Relaxed structures from a DFT study of the Σ27 (552)[1-10] symmetric tilt grain boundary in bcc Nb

They can include metastable forms and reference structures, such as a clean host or a free molecule. Learned potentials proposed many of the starting structures, and made any amorphous part.

One form of the boundary (Nb114), relaxed in r2SCAN:
114
Lattice="9.3435 0 0 0 8.5826 0 0 0 25.8816" pbc="T T T"
Nb 3.533 6.985 0.163
Nb 8.16 6.985 0.167
Nb 1.195 5.406 0.642
Nb 5.834 5.376 0.669
Nb 3.536 3.824 1.015
Nb 8.159 3.823 1.002
Nb 1.193 2.253 1.378
Nb 5.819 2.253 1.444
Nb 3.53 0.619 1.936
Nb 8.141 0.625 1.911
Nb 5.833 7.632 2.408
Nb 1.186 7.666 2.354
Nb 3.526 6.051 2.833
Nb 8.174 6.103 2.783
Nb 1.202 4.466 3.359
Nb 8.249 2.826 3.579
Nb 5.848 4.337 3.578
Nb 3.455 2.783 3.654
Nb 1.111 1.212 4.034
Nb 5.918 1.257 4.154
Nb 8.177 8.379 4.812
Nb 3.49 8.47 4.915
Nb 1.213 6.923 5.013
Nb 5.82 6.877 5.009
Nb 8.279 5.154 5.267
Nb 3.441 5.027 5.396
Nb 1.568 2.607 6.11
Nb 4.672 2.535 6.157
Nb 7.775 2.607 6.204
Nb 5.902 5.027 6.918
Nb 1.065 5.154 7.047
Nb 3.524 6.877 7.305
Nb 8.131 6.923 7.301
Nb 5.854 8.47 7.399
Nb 1.166 8.379 7.502
Nb 3.426 1.257 8.16
Nb 8.232 1.212 8.279
Nb 1.095 2.826 8.735
Nb 5.888 2.783 8.66
Nb 3.495 4.337 8.736
Nb 8.142 4.466 8.955
Nb 1.17 6.103 9.531
Nb 5.818 6.051 9.481
Nb 3.51 7.632 9.905
Nb 8.158 7.666 9.96
Nb 1.202 0.625 10.403
Nb 5.813 0.619 10.378
Nb 3.525 2.253 10.87
Nb 8.15 2.253 10.936
Nb 1.184 3.823 11.312
Nb 5.807 3.824 11.299
Nb 3.509 5.376 11.645
Nb 8.149 5.406 11.672
Nb 1.184 6.985 12.147
Nb 5.811 6.985 12.151
Nb 3.51 0 12.627
Nb 8.163 0 12.627
Nb 1.184 1.598 13.107
Nb 5.811 1.597 13.104
Nb 3.509 3.206 13.61
Nb 8.149 3.176 13.583
Nb 1.184 4.76 13.943
Nb 5.807 4.759 13.956
Nb 8.15 6.329 14.319
Nb 3.525 6.329 14.384
Nb 1.202 7.958 14.852
Nb 5.813 7.963 14.876
Nb 8.158 0.916 15.295
Nb 3.51 0.951 15.349
Nb 1.17 2.479 15.723
Nb 5.818 2.531 15.774
Nb 8.142 4.116 16.3
Nb 3.495 4.246 16.519
Nb 1.095 5.756 16.52
Nb 5.888 5.8 16.594
Nb 8.232 7.371 16.975
Nb 3.426 7.325 17.095
Nb 1.166 0.204 17.753
Nb 5.854 0.113 17.856
Nb 3.524 1.706 17.95
Nb 8.131 1.659 17.954
Nb 1.065 3.428 18.208
Nb 5.902 3.556 18.337
Nb 1.568 5.976 19.145
Nb 4.672 6.048 19.098
Nb 7.775 5.976 19.051
Nb 3.441 3.556 19.859
Nb 8.279 3.428 19.988
Nb 1.213 1.659 20.242
Nb 5.82 1.706 20.245
Nb 3.49 0.113 20.34
Nb 8.177 0.204 20.443
Nb 5.918 7.325 21.1
Nb 1.111 7.371 21.22
Nb 3.455 5.8 21.601
Nb 5.848 4.246 21.676
Nb 8.249 5.756 21.675
Nb 1.202 4.116 21.895
Nb 3.526 2.531 22.422
Nb 8.174 2.479 22.472
Nb 5.833 0.951 22.846
Nb 1.186 0.916 22.901
Nb 3.53 7.963 23.319
Nb 8.141 7.958 23.344
Nb 5.819 6.329 23.811
Nb 1.193 6.329 23.877
Nb 3.536 4.759 24.24
Nb 8.159 4.76 24.253
Nb 1.195 3.176 24.613
Nb 5.834 3.206 24.586
Nb 3.533 1.597 25.092
Nb 8.16 1.598 25.088
Nb 1.181 0 25.568
Nb 5.833 0 25.568

One form of the boundary (Nb114), relaxed in r2SCAN:
114
Lattice="9.3435 0 0 0 8.5826 0 0 0 25.891" pbc="T T T"
Nb 1.165 4.316 0.342
Nb 5.837 4.267 0.369
Nb 3.496 2.687 0.832
Nb 8.165 2.698 0.836
Nb 1.142 1.119 1.29
Nb 5.826 1.078 1.361
Nb 3.487 8.108 1.68
Nb 8.155 8.114 1.675
Nb 5.849 6.529 2.098
Nb 1.141 6.551 2.058
Nb 3.523 4.912 2.589
Nb 8.16 4.906 2.597
Nb 1.153 3.369 3.031
Nb 5.84 3.337 3.072
Nb 3.493 1.803 3.461
Nb 8.157 1.758 3.493
Nb 1.129 0.169 4.023
Nb 5.827 0.037 4.258
Nb 3.42 7.109 4.256
Nb 8.221 7.068 4.319
Nb 1.218 5.491 4.712
Nb 5.759 5.542 4.817
Nb 3.499 4.074 5.482
Nb 8.192 4.17 5.588
Nb 1.123 2.612 5.684
Nb 5.86 2.584 5.68
Nb 3.408 0.846 5.941
Nb 8.23 0.732 6.063
Nb 7.008 6.819 6.828
Nb 0.761 6.886 6.78
Nb 3.91 6.886 6.876
Nb 5.785 0.732 7.593
Nb 1.264 0.846 7.715
Nb 3.548 2.612 7.972
Nb 8.155 2.584 7.977
Nb 5.824 4.17 8.068
Nb 1.173 4.074 8.174
Nb 8.256 5.542 8.839
Nb 3.454 5.491 8.944
Nb 5.795 7.068 9.338
Nb 8.189 0.037 9.398
Nb 1.252 7.109 9.401
Nb 3.543 0.169 9.633
Nb 1.178 1.803 10.195
Nb 5.858 1.758 10.163
Nb 8.175 3.337 10.584
Nb 3.519 3.369 10.625
Nb 1.149 4.912 11.067
Nb 5.855 4.906 11.059
Nb 8.166 6.529 11.558
Nb 3.531 6.551 11.599
Nb 1.185 8.108 11.976
Nb 5.86 8.114 11.981
Nb 8.189 1.078 12.295
Nb 3.53 1.119 12.366
Nb 1.176 2.687 12.824
Nb 5.851 2.698 12.82
Nb 3.507 4.316 13.315
Nb 8.178 4.267 13.287
Nb 1.179 5.885 13.781
Nb 5.848 5.896 13.778
Nb 8.202 7.463 14.235
Nb 3.517 7.505 14.307
Nb 1.188 0.469 14.621
Nb 5.857 0.475 14.626
Nb 8.203 2.032 15.003
Nb 3.494 2.054 15.044
Nb 1.183 3.677 15.543
Nb 5.82 3.67 15.534
Nb 3.503 5.246 16.018
Nb 8.191 5.214 15.976
Nb 1.186 6.825 16.439
Nb 5.85 6.779 16.407
Nb 8.215 8.414 16.969
Nb 5.924 1.474 17.201
Nb 3.517 8.546 17.204
Nb 1.123 1.514 17.264
Nb 8.126 3.092 17.657
Nb 3.584 3.041 17.763
Nb 5.845 4.509 18.428
Nb 1.152 4.412 18.534
Nb 3.483 5.998 18.625
Nb 8.22 5.97 18.63
Nb 5.936 7.737 18.887
Nb 1.113 7.851 19.008
Nb 8.582 1.697 19.726
Nb 5.433 1.697 19.821
Nb 2.336 1.764 19.774
Nb 3.558 7.851 20.539
Nb 8.079 7.737 20.66
Nb 1.189 5.998 20.922
Nb 5.795 5.97 20.917
Nb 3.52 4.412 21.013
Nb 8.17 4.509 21.12
Nb 1.088 3.041 21.785
Nb 5.889 3.092 21.89
Nb 3.549 1.514 22.283
Nb 8.091 1.474 22.346
Nb 1.155 8.546 22.344
Nb 5.8 8.414 22.579
Nb 3.485 6.825 23.109
Nb 8.165 6.779 23.14
Nb 1.168 5.246 23.529
Nb 5.825 5.214 23.571
Nb 3.488 3.677 24.005
Nb 8.195 3.67 24.013
Nb 5.812 2.032 24.544
Nb 1.177 2.054 24.503
Nb 3.484 0.469 24.926
Nb 8.159 0.475 24.921
Nb 1.155 7.505 25.24
Nb 5.814 7.463 25.312
Nb 3.493 5.885 25.766
Nb 8.167 5.896 25.769

One form of the boundary (Nb58), relaxed in r2SCAN:
{"group": "Pnnm", "cell": {"a": 8.583, "b": 26.328, "c": 4.672}, "sites": [["Nb", "2b", 0, 0, 0.5], ["Nb", "4g", 0.0227, 0.8148, 0], ["Nb", "4g", 0.03, 0.3675, 0], ["Nb", "4g", 0.0531, 0.5501, 0.5], ["Nb", "4g", 0.0765, 0.0849, 0], ["Nb", "4g", 0.0868, 0.7233, 0], ["Nb", "4g", 0.0971, 0.2782, 0.5], ["Nb", "4g", 0.1077, 0.8949, 0.5], ["Nb", "4g", 0.1337, 0.4665, 0], ["Nb", "4g", 0.1498, 0.1695, 0.5], ["Nb", "4g", 0.1643, 0.653, 0.5], ["Nb", "4g", 0.1827, 0.9811, 0], ["Nb", "4g", 0.2084, 0.3798, 0.5], ["Nb", "4g", 0.2246, 0.7837, 0.5], ["Nb", "4g", 0.2398, 0.5684, 0]]}

One form of the boundary (Nb56), relaxed in r2SCAN:
{"group": "P222_1", "cell": {"a": 4.672, "b": 8.583, "c": 25.411}, "sites": [["Nb", "2b", 0.4541, 0.5, 0.5], ["Nb", "2c", 0, 0.1052, 0.75], ["Nb", "2c", 0, 0.255, 0.25], ["Nb", "2d", 0.5, 0.0669, 0.25], ["Nb", "4e", 0.0273, 0.1535, 0.156], ["Nb", "4e", 0.0331, 0.0526, 0.0532], ["Nb", "4e", 0.0405, 0.2074, 0.8749], ["Nb", "4e", 0.0427, 0.3159, 0.9828], ["Nb", "4e", 0.047, 0.4221, 0.0883], ["Nb", "4e", 0.0602, 0.4624, 0.8054], ["Nb", "4e", 0.44, 0.2862, 0.702], ["Nb", "4e", 0.4527, 0.3969, 0.6036], ["Nb", "4e", 0.4629, 0.2369, 0.4282], ["Nb", "4e", 0.4647, 0.1315, 0.5356], ["Nb", "4e", 0.466, 0.352, 0.3195], ["Nb", "4e", 0.4694, 0.0215, 0.641]]}

One form of the boundary (Nb56), relaxed in r2SCAN:
{"group": "Pnma", "cell": {"a": 25.443, "b": 4.672, "c": 8.583}, "sites": [["Nb", "4c", 0.0094, 0.25, 0.0907], ["Nb", "4c", 0.0268, 0.75, 0.2743], ["Nb", "4c", 0.0438, 0.25, 0.4592], ["Nb", "4c", 0.0611, 0.75, 0.6454], ["Nb", "4c", 0.0792, 0.25, 0.8301], ["Nb", "4c", 0.0997, 0.75, 0.0142], ["Nb", "4c", 0.1152, 0.25, 0.1978], ["Nb", "4c", 0.1287, 0.75, 0.3757], ["Nb", "4c", 0.1503, 0.25, 0.5694], ["Nb", "4c", 0.1659, 0.75, 0.7564], ["Nb", "4c", 0.1825, 0.25, 0.928], ["Nb", "4c", 0.2143, 0.75, 0.1299], ["Nb", "4c", 0.2212, 0.25, 0.309], ["Nb", "4c", 0.2226, 0.75, 0.4946]]}

One form of the boundary (Nb56), relaxed in r2SCAN:
{"group": "Pnma", "cell": {"a": 25.443, "b": 4.672, "c": 8.583}, "sites": [["Nb", "4c", 0.0094, 0.75, 0.5907], ["Nb", "4c", 0.0268, 0.25, 0.7743], ["Nb", "4c", 0.0438, 0.75, 0.9591], ["Nb", "4c", 0.0611, 0.25, 0.1453], ["Nb", "4c", 0.0792, 0.75, 0.33], ["Nb", "4c", 0.0997, 0.25, 0.5141], ["Nb", "4c", 0.1152, 0.75, 0.6976], ["Nb", "4c", 0.1287, 0.25, 0.8755], ["Nb", "4c", 0.1503, 0.75, 0.0692], ["Nb", "4c", 0.1659, 0.25, 0.2562], ["Nb", "4c", 0.1825, 0.75, 0.4277], ["Nb", "4c", 0.2143, 0.25, 0.6297], ["Nb", "4c", 0.2212, 0.75, 0.8087], ["Nb", "4c", 0.2226, 0.25, 0.9943]]}

One form of the boundary (Nb58), relaxed in r2SCAN:
{"group": "Pmma", "cell": {"a": 26.33, "b": 4.672, "c": 8.583}, "sites": [["Nb", "2b", 0, 0.5, 0], ["Nb", "2e", 0.25, 0, 0.4025], ["Nb", "2e", 0.25, 0, 0.7686], ["Nb", "2f", 0.25, 0.5, 0.5882], ["Nb", "2f", 0.25, 0.5, 0.9673], ["Nb", "4i", 0.0144, 0, 0.1872], ["Nb", "4i", 0.0533, 0, 0.5522], ["Nb", "4i", 0.0847, 0, 0.9292], ["Nb", "4i", 0.1211, 0, 0.297], ["Nb", "4i", 0.1557, 0, 0.6546], ["Nb", "4i", 0.1859, 0, 0.0458], ["Nb", "4j", 0.0339, 0.5, 0.3705], ["Nb", "4j", 0.0689, 0.5, 0.7371], ["Nb", "4j", 0.0994, 0.5, 0.1149], ["Nb", "4j", 0.1402, 0.5, 0.4812], ["Nb", "4j", 0.1629, 0.5, 0.8429], ["Nb", "4j", 0.199, 0.5, 0.2403]]}

The cleaved cell (Nb114), relaxed in r2SCAN:
114
Lattice="9.3435 0 0 0 8.5826 0 0 0 38.8816" pbc="T T F"
Nb 1.142 5.279 7.036
Nb 5.828 5.275 7.034
Nb 3.484 6.836 7.274
Nb 8.157 6.842 7.273
Nb 1.153 8.314 7.658
Nb 5.823 8.311 7.655
Nb 3.483 1.385 8.095
Nb 8.163 1.384 8.092
Nb 1.151 2.855 8.476
Nb 5.821 2.851 8.476
Nb 3.483 4.472 8.836
Nb 8.161 4.47 8.835
Nb 5.82 6.087 9.441
Nb 1.153 6.093 9.451
Nb 3.488 7.672 9.84
Nb 8.159 7.672 9.843
Nb 1.158 0.678 10.271
Nb 5.817 0.678 10.258
Nb 3.488 2.272 10.726
Nb 8.157 2.257 10.732
Nb 1.159 3.816 11.175
Nb 5.81 3.811 11.166
Nb 3.493 5.375 11.627
Nb 8.151 5.367 11.605
Nb 1.163 6.962 12.043
Nb 5.816 6.96 12.04
Nb 8.156 8.538 12.476
Nb 3.499 8.569 12.495
Nb 1.16 1.563 12.969
Nb 5.816 1.559 12.967
Nb 8.143 3.127 13.442
Nb 3.5 3.157 13.488
Nb 1.164 4.715 13.836
Nb 5.812 4.713 13.84
Nb 8.141 6.292 14.215
Nb 3.514 6.315 14.265
Nb 1.187 7.931 14.736
Nb 5.811 7.932 14.754
Nb 3.502 0.931 15.21
Nb 8.15 0.893 15.167
Nb 1.156 2.46 15.604
Nb 5.815 2.508 15.647
Nb 8.134 4.09 16.169
Nb 3.491 4.206 16.373
Nb 1.093 5.723 16.403
Nb 5.879 5.767 16.48
Nb 8.224 7.344 16.853
Nb 3.42 7.298 16.957
Nb 1.162 0.181 17.619
Nb 5.84 0.074 17.733
Nb 8.125 1.631 17.823
Nb 3.516 1.673 17.818
Nb 1.063 3.407 18.089
Nb 5.894 3.519 18.208
Nb 7.746 5.965 18.934
Nb 1.549 5.971 19.02
Nb 4.649 6.011 18.976
Nb 3.432 3.525 19.728
Nb 8.26 3.408 19.843
Nb 1.199 1.636 20.112
Nb 5.808 1.677 20.118
Nb 3.481 0.089 20.21
Nb 8.164 0.182 20.311
Nb 5.901 7.305 20.982
Nb 1.104 7.355 21.098
Nb 8.235 5.727 21.549
Nb 3.442 5.771 21.477
Nb 5.835 4.213 21.556
Nb 1.188 4.089 21.77
Nb 3.509 2.516 22.28
Nb 8.166 2.455 22.33
Nb 5.821 0.932 22.727
Nb 1.178 0.897 22.777
Nb 3.513 7.94 23.198
Nb 8.138 7.926 23.224
Nb 1.188 6.292 23.732
Nb 5.801 6.313 23.679
Nb 3.514 4.714 24.101
Nb 8.153 4.726 24.099
Nb 5.825 3.16 24.447
Nb 1.181 3.125 24.496
Nb 8.162 1.547 24.948
Nb 3.513 1.544 24.963
Nb 5.819 8.559 25.439
Nb 1.174 8.526 25.455
Nb 3.51 6.951 25.934
Nb 8.16 6.951 25.918
Nb 5.831 5.372 26.347
Nb 1.173 5.361 26.371
Nb 3.514 3.771 26.748
Nb 8.163 3.781 26.745
Nb 1.2 2.205 27.197
Nb 5.796 2.217 27.207
Nb 8.163 0.653 27.632
Nb 3.508 0.649 27.752
Nb 1.192 7.667 28.143
Nb 5.809 7.665 28.148
Nb 3.506 6.039 28.566
Nb 8.168 6.1 28.561
Nb 1.166 4.463 28.978
Nb 5.841 4.46 28.982
Nb 8.172 2.902 29.369
Nb 3.505 2.832 29.549
Nb 1.128 1.273 29.944
Nb 5.872 1.269 29.951
Nb 8.171 8.337 30.323
Nb 3.501 8.276 30.418
Nb 1.179 6.732 30.753
Nb 5.826 6.724 30.759
Nb 3.505 5.208 31.093
Nb 8.176 5.161 31.178
Nb 1.101 3.627 31.46
Nb 5.912 3.623 31.475
Nb 8.167 2.147 31.847

The cleaved cell (Nb114), relaxed in r2SCAN:
114
Lattice="9.3435 0 0 0 8.5826 0 0 0 38.8816" pbc="T T F"
Nb 0.935 2.11 6.837
Nb 8.197 3.588 7.084
Nb 1.188 5.118 7.579
Nb 5.897 5.215 7.567
Nb 8.148 6.716 7.814
Nb 3.541 6.905 7.888
Nb 5.754 8.269 8.189
Nb 1.073 8.327 8.278
Nb 3.401 1.347 8.645
Nb 8.101 1.281 8.678
Nb 5.839 2.841 9.071
Nb 1.105 2.897 9.25
Nb 3.568 4.461 9.46
Nb 8.156 4.463 9.616
Nb 5.824 6.049 10.045
Nb 1.156 6.082 10.024
Nb 3.49 7.664 10.46
Nb 8.103 7.656 10.45
Nb 5.766 0.659 10.856
Nb 1.14 0.65 10.956
Nb 3.516 2.239 11.331
Nb 8.112 2.221 11.446
Nb 1.184 3.798 11.833
Nb 5.78 3.8 11.836
Nb 3.487 5.371 12.242
Nb 8.139 5.364 12.236
Nb 1.141 6.947 12.668
Nb 5.798 6.958 12.675
Nb 8.132 8.531 13.141
Nb 3.487 8.559 13.134
Nb 1.153 1.549 13.625
Nb 5.795 1.555 13.623
Nb 8.132 3.137 14.103
Nb 3.489 3.158 14.131
Nb 1.165 4.728 14.492
Nb 5.796 4.72 14.496
Nb 3.508 6.312 14.904
Nb 8.128 6.306 14.858
Nb 1.179 7.93 15.369
Nb 5.789 7.942 15.4
Nb 8.137 0.898 15.816
Nb 3.489 0.931 15.864
Nb 1.159 2.457 16.257
Nb 5.799 2.515 16.308
Nb 8.133 4.086 16.806
Nb 3.484 4.216 17.028
Nb 1.079 5.729 17.045
Nb 5.877 5.769 17.121
Nb 8.212 7.356 17.499
Nb 3.415 7.305 17.607
Nb 1.153 0.184 18.281
Nb 5.835 0.092 18.377
Nb 8.123 1.643 18.474
Nb 3.509 1.679 18.469
Nb 1.059 3.418 18.746
Nb 5.89 3.522 18.861
Nb 4.668 6.02 19.616
Nb 7.774 5.962 19.573
Nb 1.572 5.973 19.663
Nb 3.434 3.532 20.378
Nb 8.259 3.41 20.499
Nb 1.203 1.643 20.769
Nb 5.807 1.68 20.771
Nb 3.485 0.088 20.861
Nb 8.167 0.189 20.968
Nb 5.911 7.306 21.634
Nb 1.109 7.358 21.744
Nb 3.455 5.777 22.12
Nb 5.838 4.208 22.218
Nb 8.238 5.733 22.19
Nb 1.196 4.098 22.409
Nb 3.513 2.515 22.943
Nb 8.177 2.464 22.984
Nb 1.182 0.903 23.427
Nb 5.832 0.931 23.383
Nb 3.515 7.939 23.851
Nb 8.155 7.934 23.865
Nb 5.822 6.318 24.319
Nb 1.191 6.284 24.373
Nb 3.529 4.715 24.745
Nb 8.165 4.717 24.746
Nb 5.836 3.155 25.098
Nb 1.191 3.124 25.16
Nb 3.513 1.553 25.624
Nb 8.18 1.557 25.621
Nb 1.178 8.537 26.125
Nb 5.839 8.567 26.096
Nb 3.52 6.953 26.559
Nb 8.175 6.958 26.558
Nb 1.187 5.363 26.982
Nb 5.848 5.383 26.97
Nb 3.499 3.795 27.408
Nb 8.213 3.801 27.399
Nb 5.851 2.248 27.834
Nb 1.182 2.236 27.93
Nb 3.495 0.669 28.342
Nb 8.209 0.669 28.329
Nb 1.18 7.637 28.764
Nb 5.85 7.694 28.781
Nb 3.523 6.054 29.187
Nb 8.187 6.064 29.177
Nb 5.86 4.498 29.578
Nb 1.184 4.427 29.748
Nb 8.157 2.863 30.149
Nb 3.556 2.859 30.151
Nb 5.857 1.342 30.513
Nb 1.176 1.288 30.607
Nb 3.498 8.325 30.954
Nb 8.204 8.328 30.957
Nb 1.183 6.808 31.303
Nb 5.858 6.749 31.389
Nb 3.585 5.211 31.666
Nb 8.136 5.223 31.666
Nb 5.863 3.739 32.045
